Relaxed structures: P4/mmm TiAlN2(001) [rock salt (100)] on P63/mmc Zr(10-11)

9 cells of TiAlN2(001) on 4 of Zr(10-11), with [120] along [1-210]; the film is strained by +2.1% and −3.5% in the plane and +0.8% along its normal. The learned potential PET-MAD placed the film on the substrate, for up to three pairs of terminations. DFT then relaxed up to 6 Å on each side of the interface, with the rest of the substrate held and the rest of the film rigid, and the same atoms of each slab alone.

The strained slab of P4/mmm TiAlN2(001) [rock salt (100)] alone (27 Al, 54 N and 27 Ti atoms), relaxed in r2SCAN+rVV10:
108
Lattice="6.4726 0 0 -3.2363 11.7091 0 0 0 24" pbc="T T F"
N 2.678 0.948 6.711
N 0.16 2.249 6.711
N 4.116 3.55 6.711
N 1.599 4.851 6.711
N -0.918 6.152 6.711
N 3.037 7.453 6.711
N 0.52 8.754 6.711
N -1.997 10.055 6.711
N 1.958 11.356 6.711
Ti 0.7 0.298 6.766
Ti 4.656 1.599 6.766
Ti 2.138 2.9 6.766
Ti -0.379 4.2 6.766
Ti 3.577 5.502 6.766
Ti 1.059 6.803 6.766
Ti -1.458 8.104 6.766
Ti 2.498 9.405 6.766
Ti -0.019 10.706 6.766
N 0.7 0.298 8.792
Al 2.678 0.948 8.805
N 4.655 1.599 8.792
Al 0.161 2.249 8.805
N 2.138 2.899 8.792
Al 4.116 3.55 8.805
N -0.379 4.201 8.792
Al 1.599 4.851 8.805
N 3.576 5.502 8.792
Al -0.918 6.152 8.805
N 1.059 6.803 8.792
Al 3.037 7.453 8.805
N -1.458 8.104 8.792
Al 0.52 8.754 8.805
N 2.498 9.405 8.792
Al -1.997 10.055 8.805
N -0.02 10.706 8.792
Al 1.959 11.356 8.805
Ti 0.7 0.297 10.899
N 2.678 0.948 10.889
Ti 4.656 1.598 10.899
N 0.161 2.249 10.889
Ti 2.139 2.899 10.899
N 4.116 3.55 10.889
Ti -0.379 4.2 10.899
N 1.599 4.851 10.889
Ti 3.577 5.501 10.899
N -0.918 6.152 10.889
Ti 1.06 6.802 10.899
N 3.037 7.453 10.889
Ti -1.458 8.103 10.899
N 0.52 8.754 10.889
Ti 2.498 9.405 10.899
N -1.997 10.055 10.889
Ti -0.019 10.706 10.899
N 1.959 11.356 10.889
N 0.7 0.297 12.993
Al 2.678 0.948 12.993
N 4.656 1.598 12.993
Al 0.161 2.249 12.993
N 2.139 2.899 12.993
Al 4.116 3.55 12.993
N -0.379 4.2 12.993
Al 1.599 4.851 12.993
N 3.577 5.501 12.993
Al -0.918 6.152 12.993
N 1.06 6.802 12.993
Al 3.038 7.453 12.993
N -1.457 8.103 12.993
Al 0.52 8.754 12.993
N 2.498 9.404 12.993
Al -1.997 10.055 12.993
N -0.019 10.705 12.993
Al 1.959 11.356 12.993
Ti 0.701 0.297 15.086
N 2.678 0.947 15.082
Ti 4.656 1.598 15.086
N 0.161 2.248 15.082
Ti 2.139 2.899 15.086
N 4.117 3.549 15.082
Ti -0.378 4.2 15.086
N 1.599 4.85 15.082
Ti 3.578 5.501 15.086
N -0.918 6.151 15.082
Ti 1.06 6.802 15.086
N 3.038 7.452 15.082
Ti -1.457 8.103 15.086
N 0.521 8.753 15.082
Ti 2.499 9.404 15.086
N -1.997 10.054 15.082
Ti -0.018 10.705 15.086
N 1.959 11.355 15.082
Al 2.679 0.951 17.17
Al 0.162 2.252 17.17
Al 4.117 3.553 17.17
Al 1.6 4.854 17.17
Al -0.917 6.155 17.17
Al 3.039 7.456 17.17
Al 0.521 8.757 17.17
Al -1.996 10.058 17.17
Al 1.96 11.359 17.17
N 0.695 0.298 17.256
N 4.651 1.599 17.256
N 2.133 2.9 17.256
N -0.384 4.201 17.256
N 3.572 5.502 17.256
N 1.055 6.803 17.256
N -1.463 8.104 17.256
N 2.493 9.405 17.256
N -0.024 10.706 17.256

The interface (27 Al, 54 N, 27 Ti and 40 Zr atoms), relaxed in r2SCAN+rVV10:
148
Lattice="6.4726 0 0 -3.2363 11.7091 0 0 0 35.84" pbc="T T F"
Zr -0.006 1.281 6.522
Zr 3.23 1.281 6.522
Zr -1.624 7.136 6.522
Zr 1.612 7.136 6.522
Zr -0.01 4.511 6.911
Zr 3.226 4.511 6.911
Zr -1.628 10.366 6.911
Zr 1.608 10.366 6.911
Zr 1.626 2.523 8.793
Zr 4.862 2.523 8.793
Zr 0.008 8.378 8.793
Zr 3.244 8.378 8.793
Zr 1.617 5.689 9.284
Zr 4.853 5.689 9.284
Zr -0.002 11.543 9.284
Zr 3.235 11.543 9.284
Zr 0 3.852 11.316
Zr 3.236 3.852 11.316
Zr -1.618 9.707 11.316
Zr 1.618 9.707 11.316
Zr 1.618 1.148 11.726
Zr 4.854 1.148 11.726
Zr 0 7.003 11.726
Zr 3.236 7.003 11.726
Zr 4.852 5.185 13.744
Zr 1.571 5.104 13.806
Zr 0.006 11.004 13.757
Zr 3.174 11 13.871
Zr -1.659 8.323 13.985
Zr 0.067 2.388 14.081
Zr 1.62 8.238 14.072
Zr 3.269 2.403 14.305
Zr 1.83 0.102 16.581
Zr -0.198 7.263 16.615
Zr 1.149 10.111 16.613
Zr 5.386 1.275 16.741
Zr 1.28 3.423 16.702
Zr 4.809 4.398 16.703
Zr 2.569 6.22 16.665
Zr 3.845 8.955 16.715
Al 0.397 5.474 18.813
Al 1.786 8.134 18.816
Al -0.731 9.478 18.823
Al 3.197 10.822 18.838
Al 4.349 6.816 18.86
N -0.188 7.411 18.945
Al 3.872 0.343 18.964
N 5.851 1.001 19.029
Al 1.423 1.67 19.007
N 0.957 3.592 19.044
Al 2.911 4.219 18.985
N 4.864 4.81 18.998
N 2.392 6.213 18.986
N 3.796 8.864 18.968
N 1.205 10.076 18.973
N -1.298 11.476 18.975
N 3.414 2.284 19.052
Al 5.402 2.92 19.076
Ti 4.875 4.91 21.046
Ti 2.337 6.205 21.006
Ti -0.182 7.484 20.981
Ti 3.772 8.807 20.981
Ti 1.244 10.082 21.009
Ti -1.288 11.38 21.034
N 3.929 0.323 21.126
Ti 5.917 0.965 21.066
N 1.423 1.64 21.13
Ti 3.404 2.284 21.087
N 5.393 2.937 21.136
Ti 0.904 3.613 21.073
N 2.889 4.251 21.131
N 0.369 5.548 21.139
N 4.316 6.852 21.1
N 1.792 8.145 21.111
N -0.727 9.437 21.098
N 3.216 10.742 21.126
Al 4.312 6.856 23.147
Al 1.792 8.144 23.146
Al -0.729 9.433 23.146
Al 3.939 0.32 23.165
N 5.923 0.985 23.2
Al 1.427 1.633 23.168
N 3.409 2.287 23.206
Al 5.39 2.942 23.169
N 0.897 3.592 23.203
Al 2.88 4.257 23.165
N 4.851 4.894 23.194
Al 0.36 5.558 23.164
N 2.339 6.2 23.19
N -0.188 7.494 23.184
N 3.771 8.795 23.185
N 1.246 10.089 23.188
Al 3.225 10.731 23.161
N -1.27 11.392 23.191
N 3.949 0.337 25.29
Ti 5.926 0.987 25.29
N 1.431 1.638 25.29
Ti 3.409 2.288 25.29
N 5.387 2.939 25.29
Ti 0.892 3.589 25.29
N 2.87 4.24 25.29
Ti 4.848 4.89 25.29
N 0.353 5.541 25.29
Ti 2.33 6.191 25.29
N 4.308 6.842 25.29
Ti -0.187 7.492 25.29
N 1.791 8.143 25.29
Ti 3.769 8.793 25.29
N -0.726 9.444 25.29
Ti 1.252 10.095 25.29
N 3.229 10.745 25.29
Ti -1.266 11.396 25.29
Al 3.95 0.338 27.378
N 5.926 0.987 27.377
Al 1.433 1.639 27.378
N 3.408 2.288 27.377
Al 5.388 2.94 27.378
N 0.891 3.589 27.377
Al 2.871 4.241 27.378
N 4.847 4.891 27.377
Al 0.354 5.542 27.378
N 2.33 6.192 27.377
Al 4.31 6.843 27.378
N -0.187 7.492 27.377
Al 1.792 8.144 27.378
N 3.768 8.793 27.377
Al -0.725 9.445 27.378
N 1.251 10.095 27.377
Al 3.231 10.746 27.378
N -1.266 11.396 27.377
N 3.944 0.337 29.445
Ti 5.922 0.987 29.393
N 1.427 1.638 29.445
Ti 3.405 2.288 29.393
N 5.382 2.939 29.445
Ti 0.888 3.589 29.393
N 2.865 4.24 29.445
Ti 4.843 4.89 29.393
N 0.348 5.541 29.445
Ti 2.326 6.191 29.393
N 4.303 6.842 29.445
Ti -0.191 7.492 29.393
N 1.786 8.143 29.445
Ti 3.765 8.793 29.393
N -0.731 9.444 29.445
Ti 1.247 10.094 29.393
N 3.224 10.745 29.445
Ti -1.27 11.395 29.393

The strained slab of P4/mmm TiAlN2(001) [rock salt (100)] alone (27 Al, 54 N and 27 Ti atoms), relaxed in r2SCAN+rVV10:
108
Lattice="6.4726 0 0 -3.2363 11.7091 0 0 0 24" pbc="T T F"
N 5.912 0.978 6.721
N 3.394 2.279 6.721
N 0.877 3.58 6.721
N 4.833 4.881 6.721
N 2.316 6.182 6.721
N -0.201 7.483 6.721
N 3.754 8.784 6.721
N 1.237 10.085 6.721
N -1.28 11.386 6.721
Al 3.934 0.328 6.827
Al 1.417 1.629 6.827
Al 5.373 2.93 6.827
Al 2.856 4.231 6.827
Al 0.338 5.532 6.827
Al 4.294 6.833 6.827
Al 1.777 8.134 6.827
Al -0.74 9.435 6.827
Al 3.215 10.736 6.827
N 3.934 0.328 8.884
Ti 5.912 0.978 8.89
N 1.417 1.629 8.884
Ti 3.395 2.279 8.89
N 5.372 2.93 8.884
Ti 0.877 3.58 8.89
N 2.855 4.231 8.884
Ti 4.833 4.881 8.89
N 0.338 5.532 8.884
Ti 2.316 6.182 8.89
N 4.294 6.833 8.884
Ti -0.201 7.483 8.89
N 1.776 8.134 8.884
Ti 3.754 8.784 8.89
N -0.741 9.435 8.884
Ti 1.237 10.085 8.89
N 3.215 10.736 8.884
Ti -1.28 11.386 8.89
Al 3.934 0.328 10.993
N 5.912 0.978 10.997
Al 1.417 1.629 10.993
N 3.395 2.279 10.997
Al 5.373 2.93 10.993
N 0.878 3.58 10.997
Al 2.856 4.231 10.993
N 4.833 4.881 10.997
Al 0.338 5.532 10.993
N 2.316 6.182 10.997
Al 4.294 6.833 10.993
N -0.201 7.483 10.997
Al 1.777 8.134 10.993
N 3.754 8.784 10.997
Al -0.74 9.435 10.993
N 1.237 10.085 10.997
Al 3.215 10.736 10.993
N -1.28 11.386 10.997
N 3.934 0.327 13.098
Ti 5.912 0.978 13.098
N 1.417 1.629 13.098
Ti 3.395 2.279 13.098
N 5.373 2.929 13.098
Ti 0.878 3.58 13.098
N 2.856 4.231 13.098
Ti 4.833 4.881 13.098
N 0.338 5.532 13.098
Ti 2.316 6.182 13.098
N 4.294 6.833 13.098
Ti -0.201 7.483 13.098
N 1.777 8.133 13.098
Ti 3.755 8.784 13.098
N -0.74 9.434 13.098
Ti 1.237 10.085 13.098
N 3.215 10.736 13.098
Ti -1.28 11.386 13.098
Al 3.936 0.329 15.186
N 5.911 0.978 15.185
Al 1.419 1.63 15.186
N 3.394 2.279 15.185
Al 5.374 2.931 15.186
N 0.877 3.58 15.185
Al 2.857 4.232 15.186
N 4.833 4.881 15.185
Al 0.34 5.533 15.186
N 2.315 6.182 15.185
Al 4.295 6.834 15.186
N -0.202 7.483 15.185
Al 1.778 8.135 15.186
N 3.754 8.784 15.185
Al -0.739 9.436 15.186
N 1.237 10.085 15.185
Al 3.216 10.737 15.186
N -1.281 11.386 15.185
Ti 5.908 0.978 17.2
Ti 3.391 2.279 17.2
Ti 0.874 3.58 17.2
Ti 4.829 4.881 17.2
Ti 2.312 6.182 17.2
Ti -0.205 7.483 17.2
Ti 3.75 8.784 17.2
Ti 1.233 10.085 17.2
Ti -1.284 11.386 17.2
N 3.929 0.328 17.252
N 1.412 1.629 17.252
N 5.368 2.93 17.252
N 2.85 4.231 17.252
N 0.333 5.532 17.252
N 4.289 6.833 17.252
N 1.772 8.134 17.252
N -0.745 9.435 17.252
N 3.21 10.736 17.252
